Relaxed surfaces of SiTe (R3m)

Miller indices refer to the conventional cell with roughly a = 4.0 Å, c = 10.6 Å. A slab's termination, or an adsorbate's site, needn't be the most stable one. Unless it was free, the lattice is the bulk crystal's, which may come from another functional.

A (01-12) slab (5 Si and 5 Te atoms), relaxed in r2SCAN+rVV10 with the first 2 atoms held:
10
Lattice="4.0663 0 0 0 4.1779 0 0 0 26.08" pbc="T T F"
Te 0 0.065 12.956
Si 2.033 2.401 13.124
Te 0 4.142 7.205
Si 2.033 2.374 7.419
Si 0 0.252 9.949
Te 2.033 2.096 10.086
Te 2.033 2.162 15.939
Si 0 0.303 15.984
Si 2.033 2.47 18.635
Te 0 0.044 18.77
